Relaxed structures from a DFT study of CH3I adsorbed on Al-terminated θ-CuAl2(001)

They can include metastable forms and reference structures, such as a clean host or a free molecule. Learned potentials proposed many of the starting structures, and made any amorphous part.

A slab (Al64CCu24H3I), relaxed in rev-vdW-DF2 with the first 48 atoms held:
93
Lattice="12.0884 0 0 0 12.0884 0 0 0 25" pbc="T T F"
Al 3.979 0.957 6
Al 10.023 0.957 6
Al 0.957 2.065 6
Al 7.001 2.065 6
Al 5.088 3.979 6
Al 11.132 3.979 6
Al 2.065 5.088 6
Al 8.11 5.088 6
Al 3.979 7.001 6
Al 10.023 7.001 6
Al 0.957 8.11 6
Al 7.001 8.11 6
Al 5.088 10.023 6
Al 11.132 10.023 6
Al 2.065 11.132 6
Al 8.11 11.132 6
Cu 0 0 7.218
Cu 6.044 0 7.218
Cu 3.022 3.022 7.218
Cu 9.066 3.022 7.218
Cu 0 6.044 7.218
Cu 6.044 6.044 7.218
Cu 3.022 9.066 7.218
Cu 9.066 9.066 7.218
Al 2.065 0.957 8.435
Al 8.11 0.957 8.435
Al 5.088 2.065 8.435
Al 11.132 2.065 8.435
Al 0.957 3.979 8.435
Al 7.001 3.979 8.435
Al 3.979 5.088 8.435
Al 10.023 5.088 8.435
Al 2.065 7.001 8.435
Al 8.11 7.001 8.435
Al 5.088 8.11 8.435
Al 11.132 8.11 8.435
Al 0.957 10.023 8.435
Al 7.001 10.023 8.435
Al 3.979 11.132 8.435
Al 10.023 11.132 8.435
Cu 0 0 9.653
Cu 6.044 0 9.653
Cu 3.022 3.022 9.653
Cu 9.066 3.022 9.653
Cu 0 6.044 9.653
Cu 6.044 6.044 9.653
Cu 3.022 9.066 9.653
Cu 9.066 9.066 9.653
Al 3.969 0.946 10.814
Al 10.019 0.943 10.816
Al 0.944 2.081 10.807
Al 6.992 2.077 10.82
Al 5.099 3.97 10.82
Al 11.14 3.97 10.818
Al 2.075 5.107 10.82
Al 8.125 5.103 10.816
Al 3.965 6.996 10.816
Al 10.019 6.997 10.827
Al 0.943 8.122 10.81
Al 6.993 8.118 10.818
Al 5.103 10.011 10.807
Al 11.145 10.009 10.81
Al 2.075 11.141 10.838
Al 8.129 11.142 10.82
Cu 6.062 0.005 12.124
Cu 3.027 3.04 12.124
Cu 9.07 3.021 12.124
Cu 0.001 6.045 12.126
Cu 6.044 6.048 12.124
Cu 3.015 9.086 12.118
Cu 9.067 9.068 12.126
Cu 0.02 12.081 12.118
Al 8.171 0.912 13.096
Al 2.107 0.958 13.09
Al 5.117 2.095 13.109
Al 11.16 2.075 13.108
Al 0.917 3.941 13.095
Al 6.971 3.949 13.1
Al 3.935 5.149 13.096
Al 9.994 5.117 13.106
Al 2.077 7.01 13.117
Al 8.14 6.972 13.106
Al 5.097 8.138 13.108
Al 11.185 8.162 13.092
Al 6.963 9.983 13.095
Al 10.032 11.143 13.117
Al 3.98 11.173 13.09
Al 0.95 10.016 13.168
I 1.761 10.83 15.893
H 11.947 8.956 16.335
C 0.444 9.516 17.073
H 1.09 8.866 17.668
H 11.906 10.162 17.693

A slab (Al64CCu24H3I), relaxed in rev-vdW-DF2 with the first 48 atoms held:
93
Lattice="12.0884 0 0 0 12.0884 0 0 0 25" pbc="T T F"
Al 3.979 0.957 6
Al 10.023 0.957 6
Al 0.957 2.065 6
Al 7.001 2.065 6
Al 5.088 3.979 6
Al 11.132 3.979 6
Al 2.065 5.088 6
Al 8.11 5.088 6
Al 3.979 7.001 6
Al 10.023 7.001 6
Al 0.957 8.11 6
Al 7.001 8.11 6
Al 5.088 10.023 6
Al 11.132 10.023 6
Al 2.065 11.132 6
Al 8.11 11.132 6
Cu 0 0 7.218
Cu 6.044 0 7.218
Cu 3.022 3.022 7.218
Cu 9.066 3.022 7.218
Cu 0 6.044 7.218
Cu 6.044 6.044 7.218
Cu 3.022 9.066 7.218
Cu 9.066 9.066 7.218
Al 2.065 0.957 8.435
Al 8.11 0.957 8.435
Al 5.088 2.065 8.435
Al 11.132 2.065 8.435
Al 0.957 3.979 8.435
Al 7.001 3.979 8.435
Al 3.979 5.088 8.435
Al 10.023 5.088 8.435
Al 2.065 7.001 8.435
Al 8.11 7.001 8.435
Al 5.088 8.11 8.435
Al 11.132 8.11 8.435
Al 0.957 10.023 8.435
Al 7.001 10.023 8.435
Al 3.979 11.132 8.435
Al 10.023 11.132 8.435
Cu 0 0 9.653
Cu 6.044 0 9.653
Cu 3.022 3.022 9.653
Cu 9.066 3.022 9.653
Cu 0 6.044 9.653
Cu 6.044 6.044 9.653
Cu 3.022 9.066 9.653
Cu 9.066 9.066 9.653
Al 3.97 0.945 10.82
Al 10.011 0.941 10.807
Al 0.946 2.076 10.814
Al 6.997 2.079 10.816
Al 5.107 3.969 10.82
Al 11.141 3.969 10.838
Al 2.081 5.1 10.807
Al 8.122 5.101 10.81
Al 3.97 6.992 10.818
Al 10.009 6.988 10.809
Al 0.943 8.114 10.816
Al 6.996 8.114 10.826
Al 5.103 10.008 10.816
Al 11.142 10.004 10.82
Al 2.077 11.14 10.82
Al 8.118 11.14 10.818
Cu 6.048 0.001 12.124
Cu 3.04 3.017 12.124
Cu 9.087 3.03 12.118
Cu 6.045 6.043 12.126
Cu 12.081 6.024 12.118
Cu 3.021 9.062 12.124
Cu 9.068 9.066 12.126
Cu 0.005 12.07 12.124
Al 2.094 0.928 13.109
Al 8.138 0.947 13.108
Al 5.149 2.11 13.096
Al 11.173 2.065 13.09
Al 0.958 3.938 13.09
Al 7.01 3.968 13.118
Al 3.941 5.127 13.095
Al 8.162 6.949 13.092
Al 2.075 6.973 13.108
Al 5.117 8.139 13.106
Al 11.143 8.101 13.117
Al 0.912 9.962 13.096
Al 6.972 9.993 13.106
Al 3.949 11.162 13.1
Al 9.983 11.17 13.095
Al 10.016 5.095 13.167
I 10.829 4.288 15.893
H 8.929 6.164 16.326
C 9.514 5.61 17.068
H 8.888 4.969 17.693
H 10.16 6.265 17.657

A slab (Al64CCu24H3I), relaxed in rev-vdW-DF2 with the first 48 atoms held:
93
Lattice="12.0884 0 0 0 12.0884 0 0 0 25" pbc="T T F"
Al 3.979 0.957 6
Al 10.023 0.957 6
Al 0.957 2.065 6
Al 7.001 2.065 6
Al 5.088 3.979 6
Al 11.132 3.979 6
Al 2.065 5.088 6
Al 8.11 5.088 6
Al 3.979 7.001 6
Al 10.023 7.001 6
Al 0.957 8.11 6
Al 7.001 8.11 6
Al 5.088 10.023 6
Al 11.132 10.023 6
Al 2.065 11.132 6
Al 8.11 11.132 6
Cu 0 0 7.218
Cu 6.044 0 7.218
Cu 3.022 3.022 7.218
Cu 9.066 3.022 7.218
Cu 0 6.044 7.218
Cu 6.044 6.044 7.218
Cu 3.022 9.066 7.218
Cu 9.066 9.066 7.218
Al 2.065 0.957 8.435
Al 8.11 0.957 8.435
Al 5.088 2.065 8.435
Al 11.132 2.065 8.435
Al 0.957 3.979 8.435
Al 7.001 3.979 8.435
Al 3.979 5.088 8.435
Al 10.023 5.088 8.435
Al 2.065 7.001 8.435
Al 8.11 7.001 8.435
Al 5.088 8.11 8.435
Al 11.132 8.11 8.435
Al 0.957 10.023 8.435
Al 7.001 10.023 8.435
Al 3.979 11.132 8.435
Al 10.023 11.132 8.435
Cu 0 0 9.653
Cu 6.044 0 9.653
Cu 3.022 3.022 9.653
Cu 9.066 3.022 9.653
Cu 0 6.044 9.653
Cu 6.044 6.044 9.653
Cu 3.022 9.066 9.653
Cu 9.066 9.066 9.653
Al 3.975 0.943 10.816
Al 10.013 0.946 10.814
Al 0.948 2.077 10.82
Al 6.988 2.081 10.806
Al 5.096 3.97 10.818
Al 11.143 3.97 10.82
Al 2.08 5.103 10.816
Al 8.12 5.107 10.82
Al 3.974 6.997 10.826
Al 10.009 6.997 10.816
Al 0.948 8.118 10.818
Al 6.987 8.122 10.81
Al 5.1 10.009 10.809
Al 11.148 10.011 10.807
Al 2.085 11.142 10.82
Al 8.119 11.141 10.839
Cu 0.018 0.005 12.124
Cu 3.026 3.021 12.124
Cu 9.071 3.041 12.124
Cu -0.001 6.048 12.124
Cu 6.045 6.045 12.126
Cu 3.023 9.068 12.126
Cu 9.059 9.087 12.118
Cu 6.064 12.081 12.118
Al 2.127 0.912 13.096
Al 8.151 0.958 13.09
Al 5.116 2.075 13.108
Al 11.161 2.094 13.109
Al 0.927 3.949 13.1
Al 6.961 3.941 13.095
Al 3.95 5.117 13.106
Al 9.978 5.149 13.096
Al 2.095 6.972 13.106
Al 8.12 7.01 13.118
Al 11.141 8.138 13.108
Al 5.14 8.162 13.092
Al 0.919 9.983 13.095
Al 3.988 11.143 13.118
Al 10.024 11.173 13.09
Al 6.993 10.015 13.167
I 7.808 10.832 15.891
H 5.849 9.019 16.336
C 6.493 9.515 17.071
H 7.136 8.807 17.599
H 5.927 10.154 17.753

A slab (Al64CCu24H3I), relaxed in rev-vdW-DF2 with the first 48 atoms held:
93
Lattice="12.0884 0 0 0 12.0884 0 0 0 25" pbc="T T F"
Al 3.979 0.957 6
Al 10.023 0.957 6
Al 0.957 2.065 6
Al 7.001 2.065 6
Al 5.088 3.979 6
Al 11.132 3.979 6
Al 2.065 5.088 6
Al 8.11 5.088 6
Al 3.979 7.001 6
Al 10.023 7.001 6
Al 0.957 8.11 6
Al 7.001 8.11 6
Al 5.088 10.023 6
Al 11.132 10.023 6
Al 2.065 11.132 6
Al 8.11 11.132 6
Cu 0 0 7.218
Cu 6.044 0 7.218
Cu 3.022 3.022 7.218
Cu 9.066 3.022 7.218
Cu 0 6.044 7.218
Cu 6.044 6.044 7.218
Cu 3.022 9.066 7.218
Cu 9.066 9.066 7.218
Al 2.065 0.957 8.435
Al 8.11 0.957 8.435
Al 5.088 2.065 8.435
Al 11.132 2.065 8.435
Al 0.957 3.979 8.435
Al 7.001 3.979 8.435
Al 3.979 5.088 8.435
Al 10.023 5.088 8.435
Al 2.065 7.001 8.435
Al 8.11 7.001 8.435
Al 5.088 8.11 8.435
Al 11.132 8.11 8.435
Al 0.957 10.023 8.435
Al 7.001 10.023 8.435
Al 3.979 11.132 8.435
Al 10.023 11.132 8.435
Cu 0 0 9.653
Cu 6.044 0 9.653
Cu 3.022 3.022 9.653
Cu 9.066 3.022 9.653
Cu 0 6.044 9.653
Cu 6.044 6.044 9.653
Cu 3.022 9.066 9.653
Cu 9.066 9.066 9.653
Al 3.97 0.948 10.839
Al 10.004 0.946 10.82
Al 0.941 2.078 10.807
Al 6.988 2.079 10.81
Al 5.101 3.966 10.81
Al 11.14 3.97 10.818
Al 2.079 5.092 10.816
Al 8.114 5.092 10.826
Al 3.969 6.982 10.82
Al 10.008 6.986 10.816
Al 0.945 8.118 10.82
Al 6.992 8.118 10.818
Al 5.1 10.007 10.807
Al 11.14 10.011 10.82
Al 2.076 11.142 10.814
Al 8.114 11.145 10.816
Cu 6.024 0.007 12.118
Cu 3.03 3.002 12.118
Cu 9.066 3.021 12.126
Cu 0.001 6.04 12.124
Cu 6.043 6.043 12.126
Cu 3.017 9.048 12.124
Cu 9.062 9.067 12.125
Cu 12.07 12.083 12.124
Al 2.064 0.916 13.09
Al 8.101 0.945 13.118
Al 11.169 2.105 13.095
Al 6.949 3.926 13.092
Al 0.947 3.95 13.108
Al 3.967 5.08 13.117
Al 9.993 5.116 13.106
Al 2.109 6.94 13.096
Al 8.139 6.971 13.106
Al 5.127 8.147 13.095
Al 11.162 8.14 13.1
Al 0.928 9.994 13.109
Al 6.972 10.013 13.108
Al 3.937 11.131 13.09
Al 9.962 11.176 13.096
Al 5.096 2.074 13.168
I 4.274 1.259 15.891
H 6.12 3.187 16.336
C 5.581 2.583 17.074
H 6.25 1.94 17.651
H 4.933 3.189 17.711

A slab (Al64CCu24H3I), relaxed in rev-vdW-DF2 with the first 48 atoms held:
93
Lattice="12.0884 0 0 0 12.0884 0 0 0 25" pbc="T T F"
Al 3.979 0.957 6
Al 10.023 0.957 6
Al 0.957 2.065 6
Al 7.001 2.065 6
Al 5.088 3.979 6
Al 11.132 3.979 6
Al 2.065 5.088 6
Al 8.11 5.088 6
Al 3.979 7.001 6
Al 10.023 7.001 6
Al 0.957 8.11 6
Al 7.001 8.11 6
Al 5.088 10.023 6
Al 11.132 10.023 6
Al 2.065 11.132 6
Al 8.11 11.132 6
Cu 0 0 7.218
Cu 6.044 0 7.218
Cu 3.022 3.022 7.218
Cu 9.066 3.022 7.218
Cu 0 6.044 7.218
Cu 6.044 6.044 7.218
Cu 3.022 9.066 7.218
Cu 9.066 9.066 7.218
Al 2.065 0.957 8.435
Al 8.11 0.957 8.435
Al 5.088 2.065 8.435
Al 11.132 2.065 8.435
Al 0.957 3.979 8.435
Al 7.001 3.979 8.435
Al 3.979 5.088 8.435
Al 10.023 5.088 8.435
Al 2.065 7.001 8.435
Al 8.11 7.001 8.435
Al 5.088 8.11 8.435
Al 11.132 8.11 8.435
Al 0.957 10.023 8.435
Al 7.001 10.023 8.435
Al 3.979 11.132 8.435
Al 10.023 11.132 8.435
Cu 0 0 9.653
Cu 6.044 0 9.653
Cu 3.022 3.022 9.653
Cu 9.066 3.022 9.653
Cu 0 6.044 9.653
Cu 6.044 6.044 9.653
Cu 3.022 9.066 9.653
Cu 9.066 9.066 9.653
Al 3.97 0.948 10.818
Al 10.011 0.948 10.82
Al 0.947 2.085 10.82
Al 6.986 2.08 10.816
Al 5.092 3.974 10.826
Al 11.146 3.975 10.816
Al 2.079 5.1 10.809
Al 8.118 5.096 10.818
Al 3.966 6.987 10.809
Al 10.007 6.989 10.807
Al 0.947 8.119 10.838
Al 6.982 8.12 10.82
Al 5.092 10.009 10.816
Al 11.142 10.013 10.814
Al 2.078 11.148 10.807
Al 8.118 11.143 10.82
Cu 6.04 -0.001 12.124
Cu 12.083 0.018 12.124
Cu 3.021 3.023 12.126
Cu 9.067 3.026 12.124
Cu 6.043 6.045 12.126
Cu 0.007 6.065 12.118
Cu 3.002 9.059 12.118
Cu 9.048 9.071 12.124
Al 2.105 0.919 13.095
Al 8.14 0.927 13.1
Al 5.116 2.095 13.106
Al 11.176 2.127 13.096
Al 6.971 3.95 13.106
Al 0.946 3.988 13.118
Al 3.926 5.14 13.091
Al 10.013 5.116 13.108
Al 8.148 6.961 13.095
Al 5.079 8.12 13.117
Al 11.131 8.151 13.09
Al 0.916 10.024 13.09
Al 6.939 9.978 13.096
Al 3.95 11.142 13.108
Al 9.994 11.161 13.109
Al 2.073 6.994 13.167
I 1.262 7.806 15.892
H 3.075 5.846 16.329
C 2.578 6.485 17.067
H 3.284 7.126 17.599
H 1.939 5.915 17.745
